Relaxed structures: Pbcn V2C(111) on Fm-3m MgO(100)

2 cells of V2C(111) on 10 of MgO(100), with [10-1] along [01-3]; the film is strained by +1.7% and −3.6% in the plane and +1.1% along its normal. The learned potential PET-MAD placed the film on the substrate, for up to three pairs of terminations. DFT then relaxed up to 6 Å on each side of the interface, with the rest of the substrate held and the rest of the film rigid, and the same atoms of each slab alone.

The strained slab of Pbcn V2C(111) alone (32 C and 64 V atoms), relaxed in r2SCAN+rVV10:
96
Lattice="2.9591 5.9181 0 -11.8363 5.9181 0 0 0 25.6" pbc="T T F"
V -1.716 1.067 7.293
V -6.154 6.985 7.293
V -7.164 4.359 7.804
V 0.234 4.36 7.804
C -5.484 3.304 7.913
C -7.816 6.311 7.891
C -0.418 6.311 7.891
C -9.923 9.222 7.913
V -10.904 7.545 8.01
V -3.506 7.545 8.01
V -4.502 4.949 8.308
V -8.941 10.867 8.308
V -3.889 2.273 8.6
C -2.83 3.954 8.638
V -8.328 8.192 8.6
C -7.268 9.872 8.638
C -0.677 0.932 8.843
C -5.116 6.85 8.843
V -9.347 5.67 9.018
V -1.949 5.67 9.018
V -1.245 2.887 9.262
V -5.684 8.806 9.262
V -6.706 6.121 9.741
V 0.691 6.121 9.741
V -6.048 3.524 10.025
V 1.35 3.524 10.024
V 0.327 0.876 10.522
V -4.112 6.794 10.522
V -3.387 4.054 10.714
V -7.826 9.972 10.714
C -0.215 2.798 10.98
C -9.842 5.762 10.975
C -2.444 5.762 10.975
C -4.654 8.716 10.98
V -8.789 7.428 11.134
V -1.391 7.428 11.134
V -8.245 4.671 11.538
V -0.847 4.671 11.538
C -4.971 3.383 11.697
C -7.191 6.343 11.698
C 0.206 6.343 11.698
C -9.41 9.301 11.697
V -1.82 2.146 11.943
V -6.259 8.064 11.943
V -5.533 5.282 12.158
V 1.865 5.282 12.158
V 0.861 2.647 12.642
V -3.578 8.565 12.642
V -10.345 5.95 12.95
V -2.948 5.95 12.95
V -3.968 3.336 13.415
V -8.406 9.255 13.415
V -7.668 6.48 13.639
V -0.271 6.48 13.639
C -2.307 2.274 13.886
C -4.529 5.229 13.887
C -6.746 8.192 13.886
C -8.968 11.147 13.887
V -1.269 3.94 14.067
V -5.707 9.858 14.067
V -0.688 1.196 14.452
V -5.126 7.114 14.452
C 0.358 2.864 14.604
C -9.268 5.821 14.607
C -1.87 5.821 14.607
C -4.081 8.782 14.604
V -6.106 4.565 14.888
V 1.292 4.565 14.888
V -9.815 7.727 15.052
V -2.417 7.727 15.052
V -3.454 5.12 15.564
V -7.893 11.039 15.564
V -2.756 2.475 15.835
V -7.194 8.393 15.835
V -8.265 5.747 16.333
V -0.867 5.747 16.333
V -0.132 2.953 16.552
V -4.571 8.871 16.552
C -8.803 7.697 16.727
C -1.406 7.697 16.727
C -6.671 4.679 16.934
C 0.727 4.679 16.934
V -5.622 6.348 17.02
V 1.775 6.348 17.02
V -4.957 3.679 17.195
V -9.396 9.597 17.195
V -10.431 7.019 17.595
V -3.033 7.019 17.595
C -1.665 2.344 17.678
C -4 5.348 17.662
C -6.103 8.262 17.678
C -8.439 11.266 17.662
V -2.317 4.3 17.767
V -6.756 10.218 17.767
V -3.333 1.721 18.305
V -7.772 7.639 18.305

The interface (32 C, 90 Mg, 90 O and 64 V atoms), relaxed in r2SCAN+rVV10:
276
Lattice="2.9591 5.9181 0 -11.8363 5.9181 0 0 0 43.2" pbc="T T F"
O -1.482 1.479 7.009
Mg -2.962 2.959 7.025
Mg -0.003 2.959 7.025
O -7.4 4.438 7.009
O -4.441 4.438 7.009
O -1.482 4.438 7.009
O 1.477 4.438 7.009
Mg -8.88 5.918 7.025
Mg -5.921 5.918 7.025
Mg -2.962 5.918 7.025
Mg -0.003 5.918 7.025
Mg 2.956 5.918 7.025
O -10.359 7.397 7.009
O -7.4 7.397 7.009
O -4.441 7.397 7.009
O -1.482 7.397 7.009
Mg -8.88 8.877 7.025
Mg -5.921 8.877 7.025
Mg -2.962 8.877 7.025
O -7.4 10.357 7.009
Mg -1.482 1.479 9.114
O -2.962 2.958 9.132
O -0.003 2.958 9.132
Mg -7.4 4.439 9.114
Mg -4.441 4.439 9.114
Mg -1.482 4.439 9.114
Mg 1.477 4.439 9.114
O -8.88 5.918 9.132
O -5.921 5.918 9.132
O -2.962 5.918 9.132
O -0.003 5.918 9.132
O 2.956 5.918 9.132
Mg -10.359 7.397 9.114
Mg -7.4 7.397 9.114
Mg -4.441 7.397 9.114
Mg -1.482 7.398 9.114
O -8.88 8.877 9.132
O -5.921 8.877 9.132
O -2.962 8.877 9.132
Mg -7.4 10.357 9.114
O -1.481 1.479 11.225
Mg -2.961 2.959 11.208
Mg -0.002 2.959 11.208
O -7.4 4.438 11.225
O -4.44 4.438 11.225
O -1.481 4.438 11.225
O 1.478 4.438 11.225
Mg -8.879 5.918 11.208
Mg -5.92 5.918 11.208
Mg -2.961 5.918 11.208
Mg -0.002 5.918 11.208
Mg 2.957 5.918 11.208
O -10.359 7.397 11.225
O -7.4 7.397 11.225
O -4.44 7.397 11.225
O -1.481 7.397 11.225
Mg -8.879 8.877 11.208
Mg -5.92 8.877 11.208
Mg -2.961 8.877 11.208
O -7.4 10.356 11.225
O 0 0 13.308
Mg -1.48 1.48 13.308
O -5.918 2.959 13.308
O -2.959 2.959 13.308
O 0 2.959 13.308
Mg -7.398 4.439 13.308
Mg -4.439 4.439 13.308
Mg -1.48 4.439 13.308
Mg 1.479 4.439 13.308
O -8.877 5.918 13.308
O -5.918 5.918 13.308
O -2.959 5.918 13.308
O 0 5.918 13.308
Mg -10.357 7.398 13.308
Mg -7.398 7.398 13.308
Mg -4.439 7.398 13.308
Mg -1.479 7.398 13.308
O -8.877 8.877 13.308
O -5.918 8.877 13.308
Mg -7.398 10.357 13.308
Mg 0 0 15.4
O -1.48 1.48 15.4
Mg -5.918 2.959 15.4
Mg -2.959 2.959 15.4
Mg 0 2.959 15.4
O -7.398 4.439 15.4
O -4.439 4.439 15.4
O -1.48 4.439 15.4
O 1.479 4.439 15.4
Mg -8.877 5.918 15.4
Mg -5.918 5.918 15.4
Mg -2.959 5.918 15.4
Mg 0 5.918 15.4
O -10.357 7.398 15.4
O -7.398 7.398 15.4
O -4.439 7.398 15.4
O -1.479 7.398 15.4
Mg -8.877 8.877 15.4
Mg -5.918 8.877 15.4
O -7.398 10.357 15.4
O 0 0 17.493
Mg -1.48 1.48 17.493
O -5.918 2.959 17.493
O -2.959 2.959 17.493
O 0 2.959 17.493
Mg -7.398 4.439 17.493
Mg -4.439 4.439 17.493
Mg -1.48 4.439 17.493
Mg 1.479 4.439 17.493
O -8.877 5.918 17.493
O -5.918 5.918 17.493
O -2.959 5.918 17.493
O 0 5.918 17.493
Mg -10.357 7.398 17.493
Mg -7.398 7.398 17.493
Mg -4.439 7.398 17.493
Mg -1.479 7.398 17.493
O -8.877 8.877 17.493
O -5.918 8.877 17.493
Mg -7.398 10.357 17.493
O -1.475 1.463 19.578
Mg 0.003 2.943 19.589
Mg -5.922 2.976 19.591
Mg -2.965 2.955 19.571
O -4.447 4.45 19.58
O -1.483 4.432 19.565
O 1.489 4.419 19.592
O -7.399 4.454 19.611
Mg -8.874 5.919 19.621
Mg -5.918 5.934 19.6
Mg -2.968 5.927 19.579
Mg 0.002 5.904 19.574
O -10.347 7.386 19.612
O -7.394 7.407 19.624
O -4.447 7.42 19.596
O -1.485 7.399 19.569
Mg -8.868 8.873 19.614
Mg -5.917 8.891 19.616
O -7.39 10.355 19.622
Mg -8.871 11.822 19.606
O -2.974 2.947 21.635
Mg -1.513 4.424 21.629
O 0.007 5.888 21.636
Mg -1.484 7.391 21.638
Mg -1.503 1.457 21.657
O -0.02 2.928 21.67
O -5.91 2.992 21.692
Mg 1.469 4.404 21.687
Mg -7.378 4.475 21.733
Mg -4.411 4.455 21.675
O -5.896 5.95 21.714
O -2.978 5.936 21.651
O 2.938 5.884 21.73
Mg -10.355 7.383 21.727
Mg -4.41 7.425 21.701
O -8.861 5.917 21.768
Mg -7.4 7.411 21.75
O -8.861 8.882 21.759
O -5.897 8.907 21.777
Mg -7.385 10.365 21.766
O -1.537 4.4 23.62
Mg -0.162 5.838 23.681
Mg -5.775 5.94 23.749
O -10.437 7.405 23.741
O -1.446 7.389 23.652
O -1.591 1.436 23.791
Mg -0.119 2.935 23.777
Mg -3 2.994 23.762
O 1.395 4.393 23.82
Mg 2.958 5.913 23.831
Mg -2.833 8.795 23.795
O -7.238 4.471 23.863
O -4.378 4.469 23.86
Mg -2.874 5.937 23.907
O -7.323 7.437 23.878
O -4.381 7.42 23.852
Mg -8.929 8.846 23.923
Mg -5.797 9.002 23.891
O -7.404 10.367 23.977
Mg -8.984 5.975 24.127
V -1.916 1.121 25.728
V 1.199 4.31 25.825
V -7.012 7.383 25.808
V -6.714 4.353 25.853
V -4.45 7.475 26.137
C -0.495 3.502 26.397
C -2.746 6.323 26.395
C -5.347 9.325 26.381
V -7.974 10.497 26.363
V 0.224 1.59 26.451
V -3.719 4.646 26.476
C -10.027 6.331 26.553
V -1.824 8.034 26.875
V -9.094 8.069 27.009
V -1.078 5.367 27.066
C -5.406 4.041 27.31
V -8.504 5.336 27.284
C -0.092 7.061 27.357
C -9.601 10.027 27.443
V -2.088 2.898 27.574
C -7.513 7.004 27.63
V -6.572 8.756 27.817
V -5.81 5.976 27.855
V 1.595 5.985 27.929
V 0.565 3.391 28.332
V -4.029 9.209 28.271
V -3.238 6.613 28.57
V -10.645 6.604 28.681
V -4.329 3.951 29.036
V -8.709 9.908 29.196
V -0.587 7.147 29.287
V -7.946 7.119 29.486
C -2.642 2.956 29.562
C -4.805 5.864 29.559
C 2.584 5.903 29.623
V -1.58 4.606 29.729
C -7.041 8.844 29.705
V -8.96 4.591 29.844
V -1.022 1.871 30.118
V -5.404 7.74 30.183
C 0.025 3.538 30.293
C -2.187 6.48 30.298
C -4.368 9.427 30.289
C -9.599 6.479 30.353
V -6.408 5.223 30.572
V 0.96 5.248 30.579
V -10.151 8.401 30.779
V -2.729 8.376 30.76
V -11.164 5.761 31.273
V -3.766 5.761 31.273
V -3.125 3.126 31.558
V -7.564 9.045 31.558
V -8.578 6.41 32.051
V -1.18 6.41 32.051
V -0.446 3.643 32.257
V -4.885 9.562 32.257
C -4.703 2.401 32.496
C -6.926 5.349 32.542
C 0.472 5.349 32.542
C -9.141 8.319 32.496
V -1.458 1.096 32.725
V -5.897 7.014 32.725
V -5.293 4.282 33.074
V 2.104 4.282 33.074
C -2.046 2.993 33.218
C -11.642 5.955 33.192
C -4.244 5.955 33.192
C -6.485 8.911 33.218
V -10.725 7.674 33.49
V -3.328 7.674 33.49
V -2.601 4.892 33.686
V -7.039 10.81 33.686
V -3.636 2.291 34.164
V -8.074 8.209 34.164
V -7.394 5.455 34.557
V 0.004 5.455 34.557
V -1.053 2.94 34.934
V -5.491 8.858 34.934
V -4.707 6.051 35.123
V 2.69 6.051 35.123
C 0.547 1.875 35.535
C -8.976 4.817 35.501
C -1.579 4.817 35.501
C -3.892 7.793 35.535
V -5.782 3.518 35.646
V 1.615 3.518 35.646
V -9.571 6.756 35.709
V -2.173 6.756 35.709
V -3.267 4.194 36.098
V -7.705 10.112 36.098
V -2.479 1.407 36.25
C -6.177 5.419 36.172
C 1.221 5.419 36.172
V -6.917 7.325 36.25
C -4.176 2.459 36.281
C -8.615 8.377 36.281

The strained slab of Pbcn V2C(111) alone (32 C and 64 V atoms), relaxed in r2SCAN+rVV10:
96
Lattice="2.9591 5.9181 0 -11.8363 5.9181 0 0 0 24" pbc="T T F"
V -6.49 6.734 6.711
V 0.908 6.734 6.711
V -6.3 4.186 6.856
V 1.098 4.186 6.856
V 0.108 1.56 7.374
V -4.331 7.479 7.374
C -0.561 3.477 7.479
V -3.703 4.757 7.546
C -10.062 6.391 7.512
C -2.664 6.391 7.512
C -5 9.395 7.479
V -8.142 10.675 7.546
V -9.137 8.056 7.977
V -1.74 8.056 7.977
V -8.488 5.342 8.163
V -1.09 5.342 8.163
C -7.465 7.025 8.375
C -0.067 7.025 8.375
C -5.263 4.037 8.461
C -9.701 9.955 8.461
V -2.072 2.839 8.619
V -6.51 8.757 8.619
V -5.793 5.955 8.925
V 1.605 5.955 8.925
V 0.547 3.328 9.372
V -3.892 9.246 9.372
V -10.61 6.626 9.657
V -3.212 6.626 9.657
V -4.234 3.979 10.153
V -8.673 9.897 10.153
V -7.923 7.12 10.326
V -0.526 7.12 10.326
C -2.568 2.925 10.592
C -4.77 5.892 10.62
C 2.627 5.892 10.62
C -7.007 8.844 10.592
V -8.926 4.598 10.77
V -1.528 4.598 10.77
V -0.959 1.852 11.154
V -5.397 7.77 11.154
C 0.088 3.522 11.321
C -9.527 6.481 11.331
C -2.13 6.481 11.331
C -4.35 9.441 11.321
V -6.381 5.237 11.595
V 1.017 5.237 11.595
V -10.082 8.386 11.78
V -2.684 8.386 11.78
V -11.106 5.757 12.278
V -3.708 5.757 12.278
V -3.068 3.122 12.563
V -7.506 9.04 12.563
V -8.52 6.406 13.056
V -1.122 6.406 13.056
V -0.389 3.639 13.262
V -4.827 9.557 13.262
C -4.645 2.397 13.501
C -6.868 5.344 13.547
C 0.529 5.344 13.547
C -9.084 8.315 13.501
V -1.401 1.091 13.73
V -5.84 7.01 13.73
V -5.236 4.277 14.079
V -9.674 10.195 14.079
C -1.989 2.988 14.223
C -11.584 5.951 14.197
C -4.186 5.951 14.197
C -6.427 8.906 14.223
V -10.668 7.669 14.495
V -3.27 7.669 14.495
V -2.543 4.888 14.691
V -6.982 10.806 14.691
V -3.578 2.287 15.169
V -8.017 8.205 15.169
V -7.336 5.45 15.562
V 0.061 5.45 15.562
V -0.995 2.936 15.939
V -5.434 8.854 15.939
V -0.211 0.129 16.128
V -4.65 6.047 16.128
C 0.604 1.871 16.54
C -8.919 4.813 16.506
C -1.521 4.813 16.506
C -3.834 7.789 16.54
V -5.725 3.514 16.651
V 1.673 3.514 16.651
V -9.513 6.751 16.714
V -2.116 6.751 16.714
V -3.209 4.189 17.103
V -7.648 10.107 17.103
C -6.119 5.415 17.177
C 1.278 5.415 17.177
V -2.421 1.402 17.255
C -4.119 2.454 17.286
V -6.859 7.32 17.255
C -8.557 8.372 17.286

The interface (32 C, 90 Mg, 90 O and 64 V atoms), relaxed in r2SCAN+rVV10:
276
Lattice="2.9591 5.9181 0 -11.8363 5.9181 0 0 0 43.2" pbc="T T F"
O -1.482 1.479 6.9
Mg -2.962 2.959 6.916
Mg -0.003 2.959 6.916
O -7.4 4.438 6.9
O -4.441 4.438 6.9
O -1.482 4.438 6.9
O 1.477 4.438 6.9
Mg -8.88 5.918 6.916
Mg -5.921 5.918 6.916
Mg -2.962 5.918 6.916
Mg -0.003 5.918 6.916
Mg 2.956 5.918 6.916
O -10.359 7.397 6.9
O -7.4 7.397 6.9
O -4.441 7.397 6.9
O -1.482 7.397 6.9
Mg -8.88 8.877 6.916
Mg -5.921 8.877 6.916
Mg -2.962 8.877 6.916
O -7.4 10.357 6.9
Mg -1.482 1.479 9.004
O -2.962 2.958 9.023
O -0.003 2.958 9.023
Mg -7.4 4.439 9.004
Mg -4.441 4.439 9.004
Mg -1.482 4.439 9.004
Mg 1.477 4.439 9.004
O -8.88 5.918 9.023
O -5.921 5.918 9.023
O -2.962 5.918 9.023
O -0.003 5.918 9.023
O 2.956 5.918 9.023
Mg -10.359 7.397 9.004
Mg -7.4 7.397 9.004
Mg -4.441 7.397 9.004
Mg -1.482 7.398 9.004
O -8.88 8.877 9.023
O -5.921 8.877 9.023
O -2.962 8.877 9.023
Mg -7.4 10.357 9.004
O -1.481 1.479 11.116
Mg -2.961 2.959 11.098
Mg -0.002 2.959 11.098
O -7.4 4.438 11.116
O -4.44 4.438 11.116
O -1.481 4.438 11.116
O 1.478 4.438 11.116
Mg -8.879 5.918 11.098
Mg -5.92 5.918 11.098
Mg -2.961 5.918 11.098
Mg -0.002 5.918 11.098
Mg 2.957 5.918 11.098
O -10.359 7.397 11.116
O -7.4 7.397 11.116
O -4.44 7.397 11.116
O -1.481 7.397 11.116
Mg -8.879 8.877 11.098
Mg -5.92 8.877 11.098
Mg -2.961 8.877 11.098
O -7.4 10.356 11.116
O 0 0 13.198
Mg -1.48 1.48 13.198
O -5.918 2.959 13.198
O -2.959 2.959 13.198
O 0 2.959 13.198
Mg -7.398 4.439 13.198
Mg -4.439 4.439 13.198
Mg -1.48 4.439 13.198
Mg 1.479 4.439 13.198
O -8.877 5.918 13.198
O -5.918 5.918 13.198
O -2.959 5.918 13.198
O 0 5.918 13.198
Mg -10.357 7.398 13.198
Mg -7.398 7.398 13.198
Mg -4.439 7.398 13.198
Mg -1.479 7.398 13.198
O -8.877 8.877 13.198
O -5.918 8.877 13.198
Mg -7.398 10.357 13.198
Mg 0 0 15.291
O -1.48 1.48 15.291
Mg -5.918 2.959 15.291
Mg -2.959 2.959 15.291
Mg 0 2.959 15.291
O -7.398 4.439 15.291
O -4.439 4.439 15.291
O -1.48 4.439 15.291
O 1.479 4.439 15.291
Mg -8.877 5.918 15.291
Mg -5.918 5.918 15.291
Mg -2.959 5.918 15.291
Mg 0 5.918 15.291
O -10.357 7.398 15.291
O -7.398 7.398 15.291
O -4.439 7.398 15.291
O -1.479 7.398 15.291
Mg -8.877 8.877 15.291
Mg -5.918 8.877 15.291
O -7.398 10.357 15.291
O 0 0 17.383
Mg -1.48 1.48 17.383
O -5.918 2.959 17.383
O -2.959 2.959 17.383
O 0 2.959 17.383
Mg -7.398 4.439 17.383
Mg -4.439 4.439 17.383
Mg -1.48 4.439 17.383
Mg 1.479 4.439 17.383
O -8.877 5.918 17.383
O -5.918 5.918 17.383
O -2.959 5.918 17.383
O 0 5.918 17.383
Mg -10.357 7.398 17.383
Mg -7.398 7.398 17.383
Mg -4.439 7.398 17.383
Mg -1.479 7.398 17.383
O -8.877 8.877 17.383
O -5.918 8.877 17.383
Mg -7.398 10.357 17.383
Mg 0.001 0 19.509
O -1.469 1.466 19.513
Mg -2.952 2.942 19.484
Mg 0.008 2.949 19.503
O -7.402 4.446 19.461
O -4.43 4.43 19.46
O -1.462 4.416 19.49
O 1.484 4.435 19.52
Mg -8.879 5.93 19.483
Mg -5.919 5.924 19.463
Mg -2.947 5.901 19.466
Mg 0.007 5.908 19.5
O -10.357 7.405 19.511
O -7.408 7.414 19.477
O -4.434 7.394 19.455
O -1.466 7.381 19.474
Mg -8.879 8.885 19.5
Mg -5.919 8.886 19.468
Mg -2.954 8.87 19.458
O -7.405 10.368 19.498
Mg -7.363 4.445 21.531
Mg -4.462 4.422 21.53
O -5.923 5.938 21.524
O -2.928 5.877 21.539
Mg -4.423 7.384 21.517
O -5.917 8.899 21.545
O -2.953 8.858 21.514
Mg -1.479 1.47 21.644
O -2.959 2.933 21.588
Mg -1.469 4.401 21.583
O -8.871 5.942 21.584
O -0.025 5.898 21.639
Mg -10.352 7.399 21.634
Mg -7.37 7.424 21.57
Mg -1.499 7.383 21.567
Mg -7.383 10.365 21.605
O 0.011 2.945 21.669
Mg 1.487 4.433 21.652
O -11.812 5.912 21.667
O -8.858 8.885 21.67
O -4.46 4.42 23.541
O -4.403 7.363 23.528
O -7.361 4.455 23.561
Mg -3.087 5.864 23.576
Mg -8.683 5.955 23.606
Mg -5.771 8.778 23.594
O -1.549 1.501 23.72
Mg -5.963 3.024 23.686
Mg -3.067 2.951 23.677
O 1.497 4.461 23.708
Mg -5.845 5.917 23.735
O -1.596 7.38 23.732
O -7.317 7.465 23.726
O -1.542 4.378 23.828
Mg -0.012 5.931 23.766
O -10.311 7.282 23.8
Mg 0.041 2.921 23.88
Mg 2.873 5.93 23.854
Mg -8.847 8.929 23.867
O -7.224 10.32 23.872
V -6.474 10.323 25.692
V -1.673 4.434 25.8
V -9.981 7.066 25.832
V -2.166 7.221 25.758
C -8.319 5.971 25.914
C -0.577 6.012 25.986
C -3.1 8.932 26.021
C 1.325 3.009 26.061
V -7.212 7.6 26.19
V -2.543 1.763 26.357
C -3.259 3.651 26.538
V -6.737 4.881 26.525
C -5.547 6.465 26.478
C -0.869 0.669 26.562
V 0.945 4.935 26.579
C -7.774 9.482 26.708
V -4.648 8.219 26.864
V -0.198 2.49 27.033
V -3.851 5.511 27.087
V -8.295 11.39 27.265
V -4.812 3.015 27.569
V -9.311 8.85 27.634
V -8.68 6.215 27.981
V -1.252 6.243 27.965
V -2.279 3.589 28.45
V -6.707 9.443 28.458
V -1.558 0.82 28.64
V -6.014 6.687 28.587
C -2.848 5.5 28.845
C -5.05 8.405 28.849
C -10.21 5.45 28.935
C -0.63 2.548 28.963
V -6.989 4.189 29.024
V 0.438 4.223 29.083
V -3.449 7.372 29.401
V -10.857 7.366 29.457
C -5.365 3.128 29.566
C -7.586 6.075 29.632
C -0.193 6.099 29.638
C -9.798 9.026 29.611
V -4.436 4.848 29.847
V -8.86 10.74 29.883
V -3.702 2.086 30.079
V -8.135 7.98 30.092
V -9.133 5.31 30.585
V -1.775 5.351 30.563
V -5.563 8.637 30.839
V -1.139 2.752 30.875
V -6.574 6.019 31.342
V 0.823 6.019 31.342
V -5.839 3.256 31.543
V 1.559 3.256 31.543
C -2.695 1.994 31.812
C -4.911 4.96 31.808
C -7.133 7.912 31.812
C -9.35 10.878 31.808
V -11.268 6.62 31.989
V -3.87 6.62 31.989
V -3.289 3.88 32.369
V -7.728 9.798 32.369
C -0.042 2.589 32.505
C -9.644 5.548 32.539
C -2.247 5.548 32.539
C -4.481 8.507 32.505
V -8.713 7.251 32.82
V -1.315 7.251 32.82
V -7.984 4.49 32.976
V -0.587 4.49 32.976
V -1.609 1.889 33.488
V -6.048 7.807 33.488
V -5.333 5.117 33.77
V 2.064 5.117 33.77
V 0.998 2.548 34.19
V -3.441 8.467 34.19
V -10.12 5.625 34.509
V -2.722 5.625 34.509
C -6.948 4.454 34.657
C 0.45 4.454 34.657
C -9.209 7.357 34.79
C -1.812 7.357 34.79
V -3.729 3.119 35.008
V -8.168 9.037 35.008
V -7.517 6.332 35.098
V -0.12 6.332 35.098
C -2.142 2.066 35.614
V -1.102 3.694 35.579
C -4.247 4.998 35.617
C -6.581 7.985 35.614
V -5.54 9.612 35.579
C -8.686 10.916 35.617
V -0.491 0.981 35.738
V -4.929 6.899 35.738
V -5.904 4.296 36.273
V 1.494 4.296 36.273
V -10.182 7.803 36.435
V -2.784 7.803 36.435

The strained slab of Pbcn V2C(111) alone (32 C and 64 V atoms), relaxed in r2SCAN+rVV10:
96
Lattice="2.9591 5.9181 0 -11.8363 5.9181 0 0 0 24" pbc="T T F"
C -8.008 5.9 6.688
C -0.61 5.9 6.688
V -9.704 6.945 6.698
V -2.307 6.945 6.698
C 1.387 2.885 6.827
C -3.052 8.803 6.827
V -1.564 4.191 6.914
V -6.003 10.109 6.913
V -2.61 1.609 7.238
V -7.049 7.527 7.238
V -6.422 4.823 7.347
V 0.976 4.822 7.347
C -0.908 0.555 7.429
C -5.347 6.473 7.429
C -3.228 3.528 7.494
C -7.667 9.446 7.494
V -0.106 2.299 7.826
V -4.545 8.217 7.826
V -3.768 5.396 8.053
V -8.207 11.315 8.053
V -4.798 2.882 8.397
V -9.237 8.8 8.397
V -8.596 6.08 8.798
V -1.199 6.08 8.798
V -2.203 3.439 9.325
V -6.641 9.357 9.325
V -5.931 6.588 9.489
V 1.467 6.588 9.489
C -0.551 2.398 9.78
C -10.159 5.369 9.768
C -2.761 5.369 9.768
C -4.989 8.316 9.78
V -6.899 4.085 9.892
V 0.499 4.085 9.892
V -10.774 7.261 10.29
V -3.376 7.261 10.29
C -5.281 3.004 10.426
C -9.72 8.922 10.426
C -7.518 5.952 10.481
C -0.121 5.952 10.481
V -4.363 4.719 10.72
V -8.802 10.637 10.72
V -3.637 1.933 10.932
V -8.075 7.851 10.932
V -9.076 5.214 11.434
V -1.679 5.214 11.434
V -1.066 2.614 11.719
V -5.505 8.532 11.719
V -6.509 5.896 12.196
V 0.889 5.896 12.196
V -5.773 3.133 12.397
V -10.212 9.051 12.397
C -2.629 1.87 12.666
C -4.846 4.836 12.662
C -7.068 7.788 12.666
C -9.284 10.755 12.662
V -11.202 6.496 12.843
V -3.805 6.496 12.843
V -3.224 3.757 13.224
V -7.662 9.675 13.224
C 0.024 2.465 13.359
C -9.579 5.424 13.394
C -2.181 5.424 13.394
C -4.415 8.383 13.359
V -8.647 7.128 13.675
V -1.25 7.128 13.675
V -7.919 4.367 13.83
V -0.521 4.367 13.83
V -1.544 1.765 14.342
V -5.982 7.683 14.342
V -5.268 4.993 14.625
V 2.13 4.993 14.625
V 1.063 2.425 15.044
V -3.375 8.343 15.044
V -10.054 5.502 15.363
V -2.656 5.502 15.363
C -6.882 4.33 15.511
C 0.516 4.33 15.511
C -9.144 7.233 15.644
C -1.746 7.233 15.644
V -3.663 2.995 15.862
V -8.102 8.913 15.862
V -7.452 6.208 15.953
V -0.054 6.208 15.953
V -1.036 3.57 16.434
V -5.475 9.488 16.434
C -2.076 1.943 16.468
C -4.182 4.874 16.472
C -6.515 7.861 16.468
C -8.62 10.792 16.472
V -0.425 0.857 16.592
V -4.864 6.776 16.592
V -5.838 4.172 17.128
V 1.56 4.172 17.128
V -10.116 7.68 17.289
V -2.718 7.68 17.289
